Relaxed structures: Im-3m Na(111) on Im-3m W(111)

4 cells of Na(111) on 7 of W(111), with [01-1] along [2-31]; the film is strained by −0.1% and −0.1% in the plane and +0.4% along its normal. The learned potential PET-MAD placed the film on the substrate, for up to three pairs of terminations. DFT then relaxed up to 6 Å on each side of the interface, with the rest of the substrate held and the rest of the film rigid, and the same atoms of each slab alone.

The interface (Na40W91), relaxed in r2SCAN+rVV10:
131
Lattice="-2.2336 11.6064 0 -8.9346 -7.7376 0 0 0 35.84" pbc="T T F"
W -6.696 -3.872 6.839
W -8.93 -0.004 6.839
W -4.463 -0.004 6.839
W -11.163 3.865 6.839
W -6.696 3.865 6.839
W -2.229 3.865 6.839
W -4.463 7.734 6.839
W -8.928 -2.583 7.569
W -4.461 -2.583 7.569
W -6.694 1.285 7.569
W -2.227 1.286 7.569
W -8.928 5.154 7.569
W -4.461 5.154 7.569
W -2.227 9.023 7.569
W -8.93 -5.164 8.356
W -6.697 -1.295 8.356
W -2.229 -1.295 8.356
W -8.93 2.573 8.356
W -4.463 2.573 8.356
W -6.697 6.442 8.356
W -2.229 6.442 8.356
W -6.697 -3.871 9.326
W -8.931 -0.002 9.326
W -4.463 -0.002 9.326
W -11.164 3.867 9.326
W -6.697 3.867 9.326
W -2.23 3.867 9.326
W -4.463 7.735 9.326
W -8.932 -2.581 10.242
W -4.464 -2.581 10.242
W -6.698 1.288 10.242
W -2.231 1.288 10.242
W -8.932 5.157 10.242
W -4.464 5.156 10.242
W -2.231 9.025 10.242
W -8.933 -5.159 11.152
W -6.699 -1.29 11.152
W -2.232 -1.29 11.152
W -8.933 2.578 11.152
W -4.465 2.578 11.152
W -6.699 6.447 11.152
W -2.232 6.447 11.152
W -6.701 -3.869 12.075
W -8.935 0 12.075
W -4.467 0 12.075
W 0 0 12.075
W -6.701 3.869 12.075
W -2.234 3.869 12.075
W -4.467 7.738 12.075
W -8.934 -2.575 13.003
W -4.466 -2.575 13
W -6.701 1.292 13.004
W -2.235 1.291 13.003
W -8.932 5.159 13.003
W -4.469 5.159 13
W -2.231 9.028 13
W -8.935 -5.159 13.892
W -6.703 -1.286 13.909
W -2.235 -1.288 13.907
W -8.933 2.578 13.909
W -4.471 2.577 13.909
W -6.704 6.448 13.906
W -2.234 6.448 13.906
W -6.699 -3.86 14.8
W -8.934 -0.002 14.818
W -4.468 0.007 14.818
W -11.166 3.863 14.801
W -6.707 3.869 14.818
W -2.245 3.87 14.8
W -4.469 7.74 14.805
W -8.94 -2.568 15.813
W -4.468 -2.571 15.788
W -6.703 1.291 15.809
W -2.238 1.285 15.815
W -8.925 5.161 15.816
W -4.472 5.157 15.786
W -2.229 9.026 15.787
W -8.934 -5.155 16.554
W -6.683 -1.28 16.632
W -2.223 -1.29 16.621
W -8.938 2.564 16.635
W -4.481 2.592 16.633
W -2.242 6.443 16.622
W -6.703 6.462 16.621
W -8.913 -7.702 17.301
W -6.746 -3.869 17.3
W -8.927 -0.048 17.334
W -4.439 0.028 17.334
W -2.217 3.827 17.303
W -6.747 3.876 17.333
W -4.47 7.734 17.319
Na -4.422 -2.532 19.015
Na -4.539 5.171 19.014
Na -2.221 8.962 19.015
Na -6.707 1.288 19.208
Na -8.932 -5.126 19.544
Na -2.014 -0.276 19.717
Na -1.49 5.769 19.715
Na -7.687 6.127 19.703
Na -7.335 -1.854 19.973
Na -3.673 2.323 19.979
Na -9.125 3.399 19.981
Na -4.484 7.727 21.097
Na -4.506 -0.94 22.106
Na -9.761 0.482 22.122
Na -5.904 4.305 22.112
Na -8.982 -5.257 22.523
Na -5.586 -4.351 23.151
Na -1.031 -0.824 23.2
Na -2.421 5.071 23.159
Na -6.728 1.267 23.383
Na -7.853 -1.972 24.496
Na -3.385 1.897 24.496
Na -8.969 3.832 24.496
Na -4.502 7.7 24.496
Na -8.97 -5.194 25.748
Na -4.503 -1.325 25.748
Na -10.087 0.609 25.748
Na -5.62 4.478 25.748
Na -5.621 -4.546 27.047
Na -1.154 -0.678 27.047
Na -6.738 1.257 27.047
Na -2.27 5.126 27.047
Na -7.858 -1.962 28.035
Na -3.39 1.907 28.035
Na -8.975 3.841 28.035
Na -4.507 7.71 28.035
Na -8.971 -5.18 29.228
Na -4.503 -1.312 29.228
Na -10.088 0.623 29.228
Na -5.62 4.491 29.228

The strained slab of Im-3m Na(111) alone (Na40), relaxed in r2SCAN+rVV10:
40
Lattice="-2.2336 11.6064 0 -8.9346 -7.7376 0 0 0 24" pbc="T T F"
Na -8.976 -5.389 6.713
Na -4.289 -1.283 6.724
Na -10.193 0.773 6.72
Na -5.606 4.534 6.705
Na -5.627 -4.509 7.918
Na -6.727 1.253 7.919
Na -2.182 5.133 7.898
Na -1.139 -0.678 8.227
Na -7.822 -1.958 8.864
Na -3.386 1.949 8.886
Na -8.922 3.861 8.916
Na -4.489 7.671 8.893
Na -8.96 -5.183 10.23
Na -4.505 -1.33 10.227
Na -10.092 0.622 10.238
Na -5.614 4.483 10.225
Na -5.613 -4.54 11.508
Na -6.725 1.26 11.499
Na -2.265 5.126 11.488
Na -1.154 -0.668 11.627
Na -7.851 -1.962 12.563
Na -3.384 1.906 12.563
Na -8.968 3.841 12.563
Na -4.501 7.71 12.563
Na -8.969 -5.185 13.815
Na -4.502 -1.316 13.815
Na -10.086 0.618 13.815
Na -5.618 4.487 13.815
Na -5.62 -4.537 15.115
Na -1.153 -0.668 15.115
Na -6.737 1.266 15.115
Na -2.269 5.135 15.115
Na -7.857 -1.953 16.102
Na -3.389 1.916 16.102
Na -8.973 3.85 16.102
Na -4.506 7.719 16.102
Na -8.97 -5.171 17.295
Na -4.502 -1.303 17.295
Na -10.086 0.632 17.295
Na -5.619 4.501 17.295
